Relaxed structures: I4/mmm NbGa3(001) on Fm-3m Rh(100)

5 cells of NbGa3(001) on 10 of Rh(100), with [2-10] along [01-2]; the film is strained by +0.4% and +0.4% in the plane and −0.1% along its normal. The learned potential PET-MAD placed the film on the substrate, for up to three pairs of terminations. DFT then relaxed up to 6 Å on each side of the interface, with the rest of the substrate held and the rest of the film rigid, and the same atoms of each slab alone.

The interface (45 Ga, 15 Nb and 70 Rh atoms), relaxed in r2SCAN+rVV10:
130
Lattice="2.6831 8.0494 0 -8.0494 2.6831 0 0 0 38.4" pbc="T T F"
Rh -5.361 2.68 6.981
Rh -2.678 2.68 6.981
Rh 0.005 2.68 6.981
Rh -5.361 5.363 6.981
Rh -2.678 5.363 6.981
Rh 0.005 5.363 6.981
Rh -5.361 8.046 6.981
Rh -2.678 8.046 6.981
Rh 0.005 8.046 6.981
Rh -5.361 10.729 6.981
Rh -1.34 1.339 8.789
Rh -6.706 4.022 8.789
Rh -4.023 4.022 8.789
Rh -1.34 4.022 8.789
Rh -6.706 6.706 8.789
Rh -4.023 6.706 8.789
Rh -1.34 6.706 8.789
Rh 1.343 6.706 8.789
Rh -4.023 9.389 8.789
Rh -1.34 9.389 8.789
Rh 0.001 0 10.682
Rh -5.366 2.683 10.682
Rh -2.683 2.683 10.682
Rh 0.001 2.683 10.682
Rh -5.366 5.366 10.682
Rh -2.683 5.366 10.682
Rh 0.001 5.366 10.682
Rh -5.366 8.049 10.682
Rh -2.683 8.049 10.682
Rh 0.001 8.049 10.682
Rh -4.025 1.342 12.577
Rh -1.342 1.342 12.577
Rh -6.708 4.025 12.577
Rh -4.025 4.025 12.577
Rh -1.342 4.025 12.577
Rh 1.342 4.025 12.577
Rh -4.025 6.708 12.577
Rh -1.342 6.708 12.577
Rh 1.342 6.708 12.577
Rh -4.025 9.391 12.577
Rh 0 0 14.474
Rh -5.368 2.696 14.465
Rh -2.67 2.684 14.465
Rh -0.002 2.67 14.465
Rh -5.354 5.364 14.465
Rh -2.683 5.366 14.474
Rh -0.013 5.368 14.465
Rh -2.696 8.048 14.465
Rh 0.001 8.036 14.465
Rh -5.364 8.062 14.465
Rh -4.025 1.342 16.301
Rh 1.341 4.024 16.282
Rh -1.336 1.313 16.37
Rh -6.725 4.038 16.368
Rh -3.996 4.03 16.37
Rh -1.328 4.041 16.369
Rh -4.039 6.69 16.368
Rh -1.369 6.702 16.37
Rh 1.358 6.693 16.368
Rh -4.03 9.418 16.37
Rh -5.372 2.688 18.185
Rh -2.678 2.688 18.184
Rh 0.021 2.74 18.221
Rh 0.057 5.345 18.222
Rh -5.424 5.388 18.219
Rh -5.388 7.991 18.219
Rh -2.689 8.042 18.185
Rh 0.006 8.044 18.184
Rh -2.683 5.365 18.446
Rh -5.366 10.73 18.446
Ga -1.344 9.385 19.949
Ga -0.305 1.774 20.407
Nb 1.339 4.019 20.356
Ga -4.467 5.057 20.407
Ga -0.906 5.659 20.411
Ga -5.069 8.945 20.411
Nb -6.147 2.995 20.548
Nb -2.367 3.454 20.549
Nb -3.007 7.265 20.546
Nb 0.774 7.721 20.547
Ga -2.167 1.592 22.686
Ga -4.287 3.195 22.686
Ga -0.525 3.738 22.683
Ga -6.433 4.837 22.683
Ga -2.687 5.359 22.731
Ga 1.059 5.879 22.684
Ga -4.849 6.978 22.683
Ga -1.087 7.521 22.685
Ga 2.679 8.042 22.731
Ga -3.207 9.124 22.686
Nb -0.268 1.873 24.865
Ga -6.174 2.942 24.887
Ga -2.42 3.479 24.887
Ga 1.338 4.016 24.885
Nb -4.568 5.093 24.865
Nb -0.806 5.623 24.865
Ga -2.954 7.237 24.887
Ga 0.8 7.774 24.887
Nb -5.105 8.843 24.865
Nb -1.345 9.383 24.888
Ga -2.152 1.602 27.073
Ga -4.297 3.213 27.071
Ga -0.54 3.749 27.071
Ga -6.445 4.821 27.073
Ga -2.689 5.358 27.073
Ga 1.067 5.895 27.073
Ga -4.833 6.969 27.071
Ga -1.077 7.506 27.071
Ga 2.679 8.043 27.071
Ga -3.226 9.114 27.073
Nb -6.175 2.942 29.171
Nb -2.418 3.478 29.171
Nb 1.338 4.015 29.171
Nb -2.955 7.235 29.171
Nb 0.801 7.771 29.171
Ga -0.27 1.87 29.312
Ga -4.563 5.09 29.312
Ga -0.806 5.626 29.312
Ga -5.099 8.846 29.312
Ga -1.343 9.383 29.312
Ga -2.152 1.607 31.464
Ga -4.303 3.216 31.491
Ga -0.546 3.752 31.491
Ga -6.445 4.827 31.464
Ga -2.689 5.363 31.464
Ga 1.068 5.9 31.464
Ga -4.839 6.972 31.491
Ga -1.083 7.508 31.491
Ga 2.673 8.045 31.491
Ga -3.225 9.12 31.464

The strained slab of I4/mmm NbGa3(001) alone (45 Ga and 15 Nb atoms), relaxed in r2SCAN+rVV10:
60
Lattice="2.6831 8.0494 0 -8.0494 2.6831 0 0 0 25.6" pbc="T T F"
Ga -0.273 1.865 7.135
Ga -4.569 5.086 7.135
Ga -0.813 5.622 7.135
Ga -5.105 8.844 7.135
Ga -1.351 9.379 7.134
Nb -6.177 2.939 7.606
Nb -2.424 3.476 7.607
Nb 1.334 4.015 7.607
Nb -2.959 7.234 7.607
Nb 0.795 7.769 7.607
Ga -2.155 1.599 9.653
Ga -4.301 3.21 9.654
Ga -0.545 3.746 9.652
Ga -6.448 4.819 9.653
Ga -2.692 5.355 9.653
Ga 1.065 5.892 9.653
Ga -4.838 6.966 9.652
Ga -1.081 7.502 9.653
Ga 2.674 8.039 9.652
Ga -3.228 9.112 9.654
Ga -6.179 2.94 11.819
Ga -2.423 3.477 11.819
Ga 1.334 4.013 11.818
Ga -2.96 7.233 11.819
Ga 0.797 7.77 11.819
Nb -0.276 1.867 11.896
Nb -4.569 5.086 11.897
Nb -0.813 5.623 11.897
Nb -5.106 8.843 11.897
Nb -1.35 9.38 11.897
Ga -2.158 1.599 14.074
Ga -4.302 3.21 14.072
Ga -0.546 3.746 14.072
Ga -6.45 4.818 14.074
Ga -2.694 5.355 14.074
Ga 1.062 5.892 14.074
Ga -4.838 6.966 14.072
Ga -1.082 7.503 14.072
Ga 2.674 8.039 14.072
Ga -3.231 9.111 14.074
Nb -6.18 2.939 16.171
Nb -2.423 3.475 16.171
Nb 1.333 4.012 16.171
Nb -2.96 7.232 16.171
Nb 0.796 7.768 16.171
Ga -0.275 1.867 16.312
Ga -4.568 5.087 16.312
Ga -0.811 5.623 16.312
Ga -5.104 8.843 16.312
Ga -1.348 9.38 16.312
Ga -2.157 1.604 18.464
Ga -4.308 3.212 18.492
Ga -0.552 3.749 18.492
Ga -6.45 4.824 18.464
Ga -2.694 5.36 18.464
Ga 1.062 5.897 18.464
Ga -4.845 6.969 18.492
Ga -1.088 7.505 18.492
Ga 2.668 8.042 18.492
Ga -3.231 9.117 18.464

The interface (45 Ga, 15 Nb and 70 Rh atoms), relaxed in r2SCAN+rVV10:
130
Lattice="2.6831 8.0494 0 -8.0494 2.6831 0 0 0 38.4" pbc="T T F"
Rh -5.361 2.68 6.942
Rh -2.678 2.68 6.942
Rh 0.005 2.68 6.942
Rh -5.361 5.363 6.942
Rh -2.678 5.363 6.942
Rh 0.005 5.363 6.942
Rh -5.361 8.046 6.942
Rh -2.678 8.046 6.942
Rh 0.005 8.046 6.942
Rh -5.361 10.729 6.942
Rh -1.34 1.339 8.751
Rh -6.706 4.022 8.751
Rh -4.023 4.022 8.751
Rh -1.34 4.022 8.751
Rh -6.706 6.706 8.751
Rh -4.023 6.706 8.751
Rh -1.34 6.706 8.751
Rh 1.343 6.706 8.751
Rh -4.023 9.389 8.751
Rh -1.34 9.389 8.751
Rh 0.001 0 10.644
Rh -5.366 2.683 10.644
Rh -2.683 2.683 10.644
Rh 0.001 2.683 10.644
Rh -5.366 5.366 10.644
Rh -2.683 5.366 10.644
Rh 0.001 5.366 10.644
Rh -5.366 8.049 10.644
Rh -2.683 8.049 10.644
Rh 0.001 8.049 10.644
Rh -4.025 1.342 12.538
Rh -1.342 1.342 12.538
Rh -6.708 4.025 12.538
Rh -4.025 4.025 12.538
Rh -1.342 4.025 12.538
Rh 1.342 4.025 12.538
Rh -4.025 6.708 12.538
Rh -1.342 6.708 12.538
Rh 1.342 6.708 12.538
Rh -4.025 9.391 12.538
Rh -0.007 0.007 14.431
Rh -5.365 2.676 14.429
Rh -2.69 2.676 14.431
Rh -0.007 2.683 14.428
Rh -5.366 5.367 14.412
Rh -2.676 5.367 14.429
Rh 0.007 5.374 14.431
Rh -2.675 8.043 14.431
Rh 0 8.05 14.435
Rh -5.367 8.057 14.429
Rh -1.371 1.329 16.346
Rh -4.056 4.048 16.315
Rh -1.341 4.025 16.278
Rh -6.684 4.057 16.314
Rh -6.676 6.685 16.315
Rh -4.048 6.677 16.315
Rh -1.312 6.722 16.347
Rh 1.329 6.738 16.346
Rh -4.024 9.391 16.278
Rh -1.328 9.362 16.347
Rh -5.376 2.664 18.095
Rh -0.02 2.694 18.095
Rh -2.662 5.357 18.094
Rh -5.355 8.071 18.095
Rh -8.009 2.71 18.153
Rh -2.708 2.725 18.155
Rh 0.027 5.328 18.155
Rh -2.723 8.024 18.156
Rh 0.001 8.052 18.527
Rh -5.364 5.369 18.717
Ga -1.34 4.029 19.957
Ga -4.023 9.395 19.957
Ga 0.763 2.309 20.325
Ga -4.98 3.447 20.323
Ga -3.439 5.755 20.323
Ga -5.744 7.295 20.325
Ga -2.916 1.812 20.381
Ga 0.239 6.247 20.38
Ga -1.804 7.82 20.382
Ga 1.811 8.291 20.38
Ga -6.97 3.193 22.413
Ga -3.182 3.765 22.412
Ga 0.508 4.298 22.414
Nb -5.362 5.372 22.402
Ga -3.754 7.552 22.413
Nb -4.821 1.64 22.458
Nb -1.045 2.148 22.457
Nb -1.629 5.915 22.458
Nb -5.904 9.106 22.457
Ga 0.004 8.056 22.596
Ga -5.094 3.502 24.631
Ga -7.233 5.106 24.631
Ga -3.49 5.641 24.631
Ga -5.63 7.245 24.631
Ga -0.785 0.275 24.657
Ga -2.947 1.901 24.657
Ga -1.337 4.032 24.65
Ga 0.273 6.162 24.658
Ga -1.89 7.788 24.658
Ga -4.02 9.398 24.65
Nb -6.972 3.227 26.782
Nb -3.216 3.763 26.782
Nb 0.541 4.3 26.782
Nb -3.752 7.52 26.782
Nb 0.004 8.056 26.782
Ga -4.824 1.616 26.919
Ga -1.067 2.153 26.919
Ga -5.36 5.373 26.919
Ga -1.604 5.909 26.919
Ga -5.897 9.129 26.919
Ga -0.8 0.276 29.029
Ga -2.947 1.887 29.029
Ga -5.093 3.496 29.029
Ga -1.337 4.032 29.029
Ga -7.239 5.106 29.029
Ga -3.483 5.643 29.029
Ga 0.273 6.18 29.029
Ga -5.63 7.252 29.029
Ga -1.873 7.789 29.029
Ga -4.02 9.399 29.029
Nb -4.824 1.618 31.058
Nb -1.067 2.154 31.058
Nb -5.361 5.374 31.058
Nb -1.604 5.911 31.058
Nb -5.897 9.13 31.058
Ga -6.966 3.223 31.552
Ga -3.209 3.76 31.552
Ga 0.547 4.296 31.552
Ga -3.746 7.516 31.552
Ga 0.01 8.053 31.552

The strained slab of I4/mmm NbGa3(001) alone (45 Ga and 15 Nb atoms), relaxed in r2SCAN+rVV10:
60
Lattice="2.6831 8.0494 0 -8.0494 2.6831 0 0 0 25.6" pbc="T T F"
Ga -0.799 0.281 7.135
Ga -2.945 1.891 7.142
Ga -5.092 3.501 7.134
Ga -1.337 4.038 7.132
Ga -7.239 5.11 7.131
Ga -3.483 5.647 7.134
Ga 0.274 6.184 7.135
Ga -5.629 7.256 7.132
Ga -1.871 7.793 7.134
Ga -4.018 9.403 7.138
Ga -6.969 3.232 9.288
Ga -3.213 3.769 9.29
Ga 0.543 4.304 9.285
Ga -3.749 7.524 9.288
Ga 0.007 8.061 9.291
Nb -4.823 1.622 9.411
Nb -1.067 2.158 9.411
Nb -5.36 5.378 9.412
Nb -1.603 5.915 9.411
Nb -5.896 9.134 9.411
Ga -0.799 0.281 11.577
Ga -2.946 1.89 11.577
Ga -5.093 3.5 11.577
Ga -1.336 4.037 11.577
Ga -7.239 5.111 11.576
Ga -3.483 5.646 11.577
Ga 0.275 6.183 11.577
Ga -5.628 7.256 11.576
Ga -1.873 7.793 11.577
Ga -4.019 9.403 11.577
Nb -6.97 3.231 13.73
Nb -3.214 3.768 13.73
Nb 0.543 4.304 13.73
Nb -3.75 7.524 13.73
Nb 0.006 8.061 13.73
Ga -4.822 1.621 13.867
Ga -1.065 2.158 13.867
Ga -5.358 5.377 13.867
Ga -1.602 5.914 13.867
Ga -5.895 9.134 13.867
Ga -0.798 0.281 15.977
Ga -2.944 1.891 15.977
Ga -5.091 3.501 15.977
Ga -1.335 4.037 15.977
Ga -7.237 5.111 15.977
Ga -3.481 5.648 15.977
Ga 0.275 6.184 15.977
Ga -5.628 7.257 15.977
Ga -1.871 7.794 15.977
Ga -4.018 9.404 15.977
Nb -4.822 1.623 18.006
Nb -1.065 2.159 18.006
Nb -5.358 5.379 18.006
Nb -1.602 5.915 18.006
Nb -5.895 9.135 18.006
Ga -6.964 3.228 18.5
Ga -3.207 3.764 18.5
Ga 0.549 4.301 18.5
Ga -3.744 7.521 18.5
Ga 0.012 8.057 18.5
